Relaxed surfaces of Fe5GeSi2 (Cmcm)

Miller indices refer to the conventional cell with roughly a = 11.9 Å, b = 6.8 Å, c = 4.8 Å. A slab's termination, or an adsorbate's site, needn't be the most stable one. Unless it was free, the lattice is the bulk crystal's, which may come from another functional.

A (001) slab (60 Fe, 12 Ge and 24 Si atoms), relaxed in r2SCAN:
96
Lattice="6.746 0 0 0 12.0837 0 0 0 28.223" pbc="T T F"
Fe 3.461 2.132 7.113
Fe 0.088 8.174 7.113
Ge 6.107 5.982 7.892
Ge 2.734 12.024 7.892
Si 5.495 2.408 8.221
Si 2.034 3.593 8.217
Si 2.122 8.45 8.221
Si 5.407 9.635 8.217
Fe 0.87 1.433 8.448
Fe 4.207 4.49 8.361
Fe 4.243 7.475 8.448
Fe 0.834 10.532 8.361
Fe 2.27 6.03 8.581
Fe 5.643 12.072 8.581
Fe 0.053 4.027 9.258
Fe 3.426 10.069 9.258
Fe 3.426 1.993 9.425
Fe 0.053 8.035 9.425
Fe 4.531 6.025 10.545
Fe 1.158 12.067 10.545
Si 1.367 2.429 10.595
Si 4.748 3.585 10.569
Ge 0.673 6.019 10.579
Si 4.74 8.47 10.595
Si 1.375 9.626 10.569
Ge 4.046 12.061 10.579
Fe 5.936 1.502 10.678
Fe 2.563 4.502 10.657
Fe 2.563 7.543 10.678
Fe 5.936 10.544 10.657
Fe 0 4 11.713
Fe 3.373 10.042 11.713
Fe 3.382 2.022 11.79
Fe 0.009 8.064 11.79
Si 2.023 3.602 12.938
Fe 4.182 4.516 12.937
Ge 6.036 6.036 12.924
Si 5.396 9.644 12.938
Fe 0.809 10.558 12.937
Ge 2.663 12.077 12.924
Fe 0.809 1.517 12.958
Si 5.396 2.43 12.952
Fe 2.26 6.034 12.956
Fe 4.182 7.558 12.958
Si 2.023 8.471 12.952
Fe 5.633 12.076 12.956
Fe 3.369 2.027 14.14
Fe 0.004 4.015 14.083
Fe 6.742 8.069 14.14
Fe 3.377 10.056 14.083
Fe 1.113 0.008 15.267
Ge 4.083 0.006 15.299
Fe 5.937 1.526 15.286
Si 1.35 2.44 15.285
Si 4.723 3.612 15.271
Fe 2.564 4.525 15.265
Ge 0.71 6.048 15.299
Fe 4.486 6.05 15.267
Fe 2.564 7.568 15.286
Si 4.723 8.482 15.285
Si 1.35 9.654 15.271
Fe 5.937 10.567 15.265
Fe 6.737 4.02 16.433
Fe 3.364 10.062 16.433
Fe 3.373 2.042 16.51
Fe 0 8.084 16.51
Fe 4.183 4.54 17.545
Fe 0.81 10.582 17.545
Ge 2.7 0.023 17.645
Fe 0.81 1.54 17.566
Si 2.006 3.613 17.628
Ge 6.073 6.065 17.645
Fe 4.183 7.581 17.566
Si 5.379 9.655 17.628
Fe 5.588 0.017 17.678
Si 5.371 2.457 17.654
Fe 2.215 6.059 17.678
Si 1.998 8.499 17.654
Fe 6.693 4.049 18.798
Fe 3.32 10.09 18.798
Fe 3.32 2.015 18.965
Fe 6.693 8.056 18.965
Fe 1.103 0.012 19.642
Fe 4.476 6.054 19.642
Fe 2.503 4.609 19.775
Fe 5.876 10.65 19.775
Fe 5.911 1.552 19.862
Fe 2.538 7.594 19.862
Si 1.339 2.449 20.006
Si 4.624 3.634 20.002
Si 4.712 8.49 20.006
Si 1.251 9.676 20.002
Ge 4.012 0.06 20.331
Ge 0.639 6.102 20.331
Fe 6.658 3.91 21.11
Fe 3.285 9.952 21.11

A (001) slab (60 Fe, 12 Ge and 24 Si atoms), relaxed in r2SCAN with the first 32 atoms held:
96
Lattice="6.746 0 0 0 12.0837 0 0 0 27.0494" pbc="T T F"
Fe 1.114 0 11.764
Ge 4.085 0 11.764
Fe 5.944 1.519 11.764
Si 1.352 2.432 11.764
Si 4.725 3.61 11.764
Fe 2.571 4.523 11.764
Ge 0.712 6.042 11.764
Fe 4.487 6.042 11.764
Fe 2.571 7.561 11.764
Si 4.725 8.474 11.764
Si 1.352 9.652 11.764
Fe 5.944 10.565 11.764
Fe 3.373 2.034 12.938
Fe 0 4.008 12.938
Fe 0 8.076 12.938
Fe 3.373 10.049 12.938
Ge 2.661 0 14.112
Fe 5.632 0 14.112
Fe 0.802 1.519 14.112
Si 5.393 2.432 14.112
Si 2.02 3.61 14.112
Fe 4.175 4.523 14.112
Fe 2.259 6.042 14.112
Ge 6.033 6.042 14.112
Fe 4.175 7.561 14.112
Si 2.02 8.474 14.112
Si 5.393 9.652 14.112
Fe 0.802 10.565 14.112
Fe 3.373 2.034 15.285
Fe 0 4.008 15.285
Fe 0 8.076 15.285
Fe 3.373 10.049 15.285
Ge 4.046 0 6.929
Ge 0.673 6.042 6.929
Si 1.279 2.427 7.123
Si 4.652 3.615 7.123
Si 4.652 8.469 7.123
Si 1.279 9.656 7.123
Fe 5.906 1.479 7.27
Fe 2.533 4.563 7.27
Fe 2.533 7.521 7.27
Fe 5.906 10.605 7.27
Fe 1.06 0 7.463
Fe 4.433 6.042 7.463
Fe 3.304 2.009 8.089
Fe 6.677 4.033 8.089
Fe 6.677 8.051 8.089
Fe 3.304 10.075 8.089
Ge 2.717 0 9.401
Si 5.385 2.448 9.402
Si 2.012 3.594 9.402
Ge 6.09 6.042 9.401
Si 2.012 8.49 9.402
Si 5.385 9.635 9.402
Fe 5.599 0 9.477
Fe 0.826 1.521 9.52
Fe 4.199 4.521 9.52
Fe 2.226 6.042 9.477
Fe 4.199 7.563 9.52
Fe 0.826 10.563 9.52
Fe 3.382 2.028 10.557
Fe 0.009 4.014 10.557
Fe 0.009 8.07 10.557
Fe 3.382 10.056 10.557
Fe 5.948 1.514 16.406
Fe 2.575 4.528 16.406
Fe 2.575 7.556 16.406
Fe 5.948 10.57 16.406
Ge 4.044 0 16.457
Si 1.368 2.443 16.468
Si 4.741 3.599 16.468
Ge 0.671 6.042 16.457
Si 4.741 8.485 16.468
Si 1.368 9.641 16.468
Fe 1.203 0 16.579
Fe 4.576 6.042 16.579
Fe 3.41 1.989 17.677
Fe 0.037 4.053 17.677
Fe 0.037 8.031 17.677
Fe 3.41 10.095 17.677
Fe 5.635 0 18.453
Fe 2.262 6.042 18.453
Fe 0.879 1.506 18.708
Fe 4.252 4.536 18.708
Fe 4.252 7.548 18.708
Fe 0.879 10.577 18.708
Si 5.454 2.381 18.823
Si 2.08 3.661 18.823
Si 2.08 8.423 18.823
Si 5.454 9.703 18.823
Ge 2.689 0 19.412
Ge 6.062 6.042 19.412
Fe 3.465 2.236 20.004
Fe 0.092 3.806 20.004
Fe 0.092 8.278 20.004
Fe 3.465 9.848 20.004

A (110) slab (40 Fe, 8 Ge and 16 Si atoms), relaxed in r2SCAN:
64
Lattice="4.6943 0 0 0 13.8392 0 0 0 24.7632" pbc="T T F"
Ge 1.174 2.259 7.02
Si 3.521 5.078 7.039
Ge 1.174 9.179 7.02
Si 3.521 11.997 7.039
Fe 2.35 0.133 7.496
Fe 4.692 0.133 7.496
Fe 2.35 7.053 7.496
Fe 4.692 7.053 7.496
Fe 1.174 4.513 7.864
Fe 1.174 11.432 7.864
Fe 3.521 3.082 8.391
Fe 3.521 10.002 8.391
Si 3.521 0.856 9.432
Fe 3.521 5.322 9.419
Si 1.174 6.365 9.418
Si 3.521 7.775 9.432
Fe 3.521 12.242 9.419
Si 1.174 13.284 9.418
Fe 1.174 1.885 9.459
Fe 1.174 8.804 9.459
Fe 1.174 4.134 10.301
Fe 1.174 11.054 10.301
Fe 3.521 2.696 10.863
Fe 3.521 9.616 10.863
Fe 0.001 0.133 11.383
Fe 2.346 0.133 11.383
Fe 0.001 7.052 11.383
Fe 2.346 7.052 11.383
Si 1.174 2.175 11.793
Ge 3.521 4.923 11.763
Si 1.174 9.095 11.793
Ge 3.521 11.842 11.763
Si 3.521 1.456 12.97
Ge 1.174 5.628 13
Si 3.521 8.375 12.97
Ge 1.174 12.548 13
Fe 2.349 3.499 13.38
Fe 4.693 3.499 13.38
Fe 2.349 10.418 13.38
Fe 4.693 10.418 13.38
Fe 1.174 0.935 13.901
Fe 1.174 7.855 13.901
Fe 3.521 6.417 14.462
Fe 3.521 13.336 14.462
Fe 3.521 1.747 15.304
Si 1.174 2.775 15.331
Si 3.521 4.186 15.346
Fe 1.174 5.229 15.344
Fe 3.521 8.666 15.304
Si 1.174 9.695 15.331
Si 3.521 11.106 15.346
Fe 1.174 12.148 15.344
Fe 1.174 0.549 16.372
Fe 1.174 7.469 16.372
Fe 3.521 6.038 16.9
Fe 3.521 12.958 16.9
Fe 0.002 3.498 17.268
Fe 2.345 3.498 17.268
Fe 0.002 10.418 17.268
Fe 2.345 10.418 17.268
Ge 3.521 1.372 17.743
Si 1.174 5.473 17.725
Ge 3.521 8.292 17.743
Si 1.174 12.393 17.725

A (111) slab (60 Fe, 12 Ge and 24 Si atoms), relaxed in r2SCAN:
96
Lattice="8.2186 0 0 2.6814 12.6832 0 0 0 24.5303" pbc="T T F"
Fe 5.437 2.619 7.348
Fe 2.668 8.96 7.348
Si 3.101 2.931 7.363
Si 8.551 9.272 7.363
Fe 7.71 0.453 7.504
Fe 4.941 6.794 7.504
Si 7.728 2.901 7.583
Si 4.96 9.243 7.583
Ge 5.285 0.184 7.736
Ge 2.517 6.526 7.736
Fe 1.355 4.336 7.866
Fe 6.547 5.021 7.901
Fe 6.805 10.678 7.866
Fe 3.778 11.363 7.901
Fe 1.288 1.696 8.606
Fe 6.738 8.038 8.606
Fe 4.082 4.739 8.68
Fe 9.532 11.081 8.68
Ge 8.337 6.244 8.878
Ge 5.569 12.586 8.878
Fe 4.149 1.936 9.208
Fe 9.599 8.278 9.208
Fe 6.834 1.257 9.591
Si 5.888 3.454 9.582
Fe 4.065 7.598 9.591
Si 3.119 9.795 9.582
Fe 8.255 3.852 9.801
Fe 5.487 10.193 9.801
Si 2.351 3.399 9.866
Si 7.801 9.741 9.866
Fe 5.697 5.818 10.181
Fe 2.928 12.16 10.181
Fe 2.51 5.692 10.684
Fe 7.96 12.033 10.684
Fe 2.774 1.349 11.021
Si 0.436 1.803 10.972
Fe 8.224 7.69 11.021
Si 5.886 8.145 10.972
Si 5.094 1.683 11.375
Fe 4.093 3.882 11.355
Si 2.326 8.025 11.375
Fe 9.543 10.223 11.355
Fe 6.897 3.244 11.683
Ge 8.139 5.358 11.669
Fe 4.128 9.586 11.683
Ge 5.37 11.7 11.669
Fe 6.847 0.409 12.259
Fe 1.458 3.591 12.272
Fe 4.079 6.751 12.259
Fe 6.908 9.933 12.272
Fe 1.409 0.756 12.847
Fe 6.859 7.098 12.847
Ge 5.617 4.984 12.861
Ge 2.848 11.325 12.861
Fe 4.213 0.119 13.175
Si 3.212 2.317 13.155
Fe 1.444 6.46 13.175
Si 8.662 8.659 13.155
Fe 5.532 2.652 13.51
Fe 2.763 8.993 13.51
Si 7.87 2.197 13.558
Si 5.101 8.539 13.558
Fe 3.028 4.65 13.846
Fe 8.477 10.992 13.846
Fe 8.059 4.524 14.349
Fe 5.29 10.866 14.349
Fe 0.05 0.149 14.729
Si 5.955 0.601 14.665
Fe 5.5 6.49 14.729
Si 3.187 6.942 14.665
Si 2.418 0.546 14.948
Fe 1.472 2.743 14.94
Si 7.868 6.888 14.948
Fe 6.922 9.085 14.94
Fe 4.156 2.064 15.322
Fe 9.606 8.406 15.322
Ge 5.418 4.098 15.652
Ge 2.65 10.439 15.652
Fe 1.456 5.603 15.85
Fe 6.906 11.944 15.85
Fe 7.017 2.304 15.924
Fe 4.249 8.646 15.924
Fe 7.209 5.321 16.629
Fe 4.44 11.662 16.629
Fe 4.182 6.006 16.664
Fe 9.632 12.347 16.664
Ge 3.021 3.816 16.794
Ge 8.47 10.158 16.794
Si 0.577 1.099 16.947
Si 6.027 7.44 16.947
Fe 8.815 3.548 17.026
Fe 6.046 9.889 17.026
Si 5.205 1.069 17.167
Fe 2.869 1.382 17.182
Si 2.437 7.411 17.167
Fe 8.319 7.723 17.182

A (100) slab (20 Fe, 4 Ge and 8 Si atoms, net moment 0.9 μB), relaxed in r2SCAN with the first 12 atoms held:
32
Lattice="4.6943 0 0 0 6.746 0 0 0 24.7048" pbc="T T F"
Fe 3.521 0.802 10.074
Fe 1.174 5.944 10.074
Fe 1.174 1.114 11.593
Ge 3.521 2.661 11.593
Ge 1.174 4.085 11.593
Fe 3.521 5.632 11.593
Fe 3.521 0.802 13.112
Fe 1.174 5.944 13.112
Fe 0 3.373 13.627
Fe 2.347 3.373 13.627
Si 1.174 1.352 14.025
Si 3.521 5.393 14.025
Fe 1.174 2.55 7.156
Fe 3.521 4.196 7.156
Fe 0 0 7.664
Fe 2.347 0 7.664
Si 3.521 1.999 7.708
Si 1.174 4.747 7.708
Si 1.174 1.336 9.202
Si 3.521 5.41 9.202
Fe 0 3.373 9.506
Fe 2.347 3.373 9.506
Si 3.521 2.027 15.177
Si 1.174 4.719 15.177
Fe 0 0 15.605
Fe 2.347 0 15.605
Fe 1.174 2.566 16.167
Fe 3.521 4.18 16.167
Fe 3.521 1.937 17.435
Fe 1.174 4.809 17.435
Ge 1.174 0.727 17.794
Ge 3.521 6.019 17.794

A (011) slab (60 Fe, 12 Ge and 24 Si atoms), relaxed in r2SCAN:
96
Lattice="8.2186 0 0 0 12.0837 0 0 0 24.8857" pbc="T T F"
Ge 2.594 6.042 6.966
Si 3.091 2.375 7.365
Fe 6.46 4.748 7.427
Fe 6.46 7.335 7.427
Si 3.091 9.709 7.365
Fe 5.426 2.132 7.541
Fe 1.387 3.923 7.536
Fe 1.387 8.161 7.536
Fe 5.426 9.951 7.541
Fe 3.067 0 7.743
Si 7.71 2.481 7.725
Si 7.71 9.602 7.725
Ge 0.217 6.042 7.938
Fe 7.776 0 8.236
Fe 4.063 4.498 8.17
Fe 4.063 7.586 8.17
Ge 5.36 0 8.709
Fe 1.321 1.535 8.99
Fe 1.321 10.548 8.99
Si 5.886 3.59 9.415
Fe 5.582 6.042 9.399
Si 5.886 8.494 9.415
Fe 4.135 2.012 9.543
Fe 0.056 4.02 9.515
Fe 0.056 8.063 9.515
Fe 4.135 10.072 9.543
Si 2.358 3.597 9.707
Si 2.358 8.487 9.707
Fe 2.497 6.042 9.907
Fe 6.883 1.495 10.069
Fe 6.883 10.588 10.069
Ge 2.827 0 10.169
Ge 8.151 6.042 10.847
Fe 4.077 4.518 11.016
Fe 4.077 7.566 11.016
Fe 0.238 0 11.212
Si 0.441 2.44 11.273
Si 0.441 9.644 11.273
Fe 2.762 2.04 11.479
Fe 6.901 4.022 11.475
Fe 6.901 8.062 11.475
Fe 2.762 10.044 11.479
Fe 5.311 0 11.703
Si 5.103 2.434 11.663
Si 5.103 9.65 11.663
Fe 1.448 4.536 11.98
Ge 5.618 6.042 12.048
Fe 1.448 7.548 11.98
Ge 2.687 0 12.837
Fe 6.857 1.506 12.905
Fe 6.857 10.578 12.905
Si 3.202 3.608 13.223
Fe 2.995 6.042 13.183
Si 3.202 8.476 13.223
Fe 1.405 2.02 13.411
Fe 5.544 4.002 13.407
Fe 5.544 8.082 13.407
Fe 1.405 10.064 13.411
Si 7.865 3.602 13.613
Si 7.865 8.482 13.613
Fe 8.068 6.042 13.674
Fe 4.229 1.524 13.87
Fe 4.229 10.56 13.87
Ge 0.154 0 14.039
Ge 5.479 6.042 14.717
Fe 1.423 4.546 14.817
Fe 1.423 7.537 14.817
Fe 5.809 0 14.979
Si 5.947 2.445 15.179
Si 5.947 9.639 15.179
Fe 4.171 4.03 15.343
Fe 4.171 8.054 15.343
Fe 0.032 2.021 15.371
Fe 0.032 10.062 15.371
Fe 2.724 0 15.487
Si 2.42 2.452 15.47
Si 2.42 9.632 15.47
Fe 6.985 4.507 15.896
Fe 6.985 7.577 15.896
Ge 2.946 6.042 16.177
Fe 0.53 6.042 16.65
Fe 4.242 1.544 16.716
Fe 4.242 10.539 16.716
Ge 8.089 0 16.948
Fe 5.238 6.042 17.142
Si 0.595 3.56 17.161
Si 0.595 8.523 17.161
Fe 6.919 2.119 17.35
Fe 2.88 3.909 17.344
Fe 2.88 8.174 17.344
Fe 6.919 9.965 17.35
Fe 1.846 1.293 17.459
Si 5.215 3.667 17.521
Si 5.215 8.417 17.521
Fe 1.846 10.79 17.459
Ge 5.712 0 17.92

A (010) slab (40 Fe, 8 Ge and 16 Si atoms), relaxed in r2SCAN:
64
Lattice="4.6943 0 0 0 12.0837 0 0 0 26.9639" pbc="T T F"
Si 3.521 2.316 7.033
Si 3.521 9.768 7.033
Fe 3.521 0 7.452
Fe 1.174 1.402 7.61
Ge 3.521 6.042 7.594
Fe 1.174 10.682 7.61
Fe 2.358 3.903 8.366
Fe 4.684 3.903 8.366
Fe 2.358 8.181 8.366
Fe 4.684 8.181 8.366
Ge 1.174 6.042 8.874
Fe 3.521 1.525 9.297
Fe 3.521 10.559 9.297
Fe 1.174 0 9.609
Si 1.174 2.409 9.79
Si 1.174 9.675 9.79
Si 3.521 3.619 10.435
Si 3.521 8.465 10.435
Fe 3.521 6.042 10.564
Fe 1.174 4.558 10.941
Fe 1.174 7.526 10.941
Ge 3.521 0 11.131
Fe 0.001 2.037 11.814
Fe 2.346 2.037 11.814
Fe 0.001 10.047 11.814
Fe 2.346 10.047 11.814
Ge 1.174 0 12.544
Fe 3.521 4.525 12.572
Fe 3.521 7.558 12.572
Fe 1.174 6.042 12.868
Si 1.174 3.616 13.13
Si 1.174 8.468 13.13
Si 3.521 2.426 13.834
Si 3.521 9.657 13.834
Fe 3.521 0 14.097
Fe 1.174 1.517 14.392
Ge 3.521 6.042 14.42
Fe 1.174 10.567 14.392
Fe 2.348 4.005 15.15
Fe 4.693 4.005 15.15
Fe 2.348 8.078 15.15
Fe 4.693 8.078 15.15
Ge 1.174 6.042 15.833
Fe 3.521 1.484 16.023
Fe 3.521 10.6 16.023
Fe 1.174 0 16.399
Si 1.174 2.423 16.529
Si 1.174 9.661 16.529
Si 3.521 3.633 17.174
Si 3.521 8.451 17.174
Fe 3.521 6.042 17.354
Fe 1.174 4.517 17.667
Fe 1.174 7.567 17.667
Ge 3.521 0 18.089
Fe 0.011 2.139 18.598
Fe 2.336 2.139 18.598
Fe 0.011 9.945 18.598
Fe 2.336 9.945 18.598
Ge 1.174 0 19.369
Fe 3.521 4.64 19.354
Fe 3.521 7.444 19.354
Fe 1.174 6.042 19.512
Si 1.174 3.726 19.931
Si 1.174 8.358 19.931
